Relaxed structures: P63/mmc Tb(0001) on P63/mmc Mg(0001)

3 cells of Tb(0001) on 4 of Mg(0001), with [01-10] along [11-20]; the film is strained by −0.2% and −0.2% in the plane and +0.2% along its normal. The learned potential PET-MAD placed the film on the substrate, for up to three pairs of terminations. DFT then relaxed up to 6 Å on each side of the interface, with the rest of the substrate held and the rest of the film rigid, and the same atoms of each slab alone.

The interface (Mg20Tb15), relaxed in r2SCAN+rVV10:
35
Lattice="6.2835 0 0 -3.1418 5.4417 0 0 0 38.4" pbc="T T F"
Mg 1.571 0.907 6.907
Mg 4.713 0.907 6.907
Mg 0 3.628 6.907
Mg 3.142 3.628 6.907
Mg 0.001 1.813 9.524
Mg 3.143 1.813 9.524
Mg -1.57 4.534 9.524
Mg 1.572 4.534 9.524
Mg 1.571 0.907 12.121
Mg 4.713 0.907 12.121
Mg 0 3.628 12.121
Mg 3.142 3.628 12.121
Mg -0.018 1.776 14.731
Mg 3.11 1.849 14.732
Mg -1.535 4.545 14.727
Mg 1.567 4.538 14.7
Mg 4.549 0.915 17.308
Mg 0.086 3.488 17.3
Mg 3.223 3.77 17.299
Mg 1.573 0.903 17.429
Tb -0.453 0.892 20.216
Tb 2.603 2.654 20.205
Tb -0.544 4.575 20.212
Tb 3.689 0.907 22.986
Tb 0.544 2.72 22.987
Tb -2.598 4.528 22.982
Tb 5.771 0.884 25.795
Tb 2.629 2.698 25.795
Tb -0.513 4.512 25.795
Tb 3.673 0.877 28.66
Tb 0.532 2.691 28.66
Tb 3.673 4.505 28.66
Tb 5.77 0.871 31.399
Tb 2.628 2.685 31.399
Tb -0.514 4.499 31.399

The strained slab of P63/mmc Tb(0001) alone (Tb15), relaxed in r2SCAN+rVV10:
15
Lattice="6.2835 0 0 -3.1418 5.4417 0 0 0 25.6" pbc="T T F"
Tb -0.503 0.875 7.197
Tb 2.638 2.689 7.197
Tb -0.503 4.503 7.197
Tb 3.683 0.881 9.936
Tb 0.542 2.695 9.936
Tb -2.6 4.509 9.936
Tb -0.502 0.887 12.8
Tb 2.639 2.701 12.8
Tb -0.502 4.515 12.8
Tb 3.684 0.88 15.665
Tb 0.542 2.694 15.665
Tb -2.6 4.508 15.665
Tb -0.503 0.874 18.403
Tb 2.639 2.688 18.403
Tb -0.503 4.502 18.403
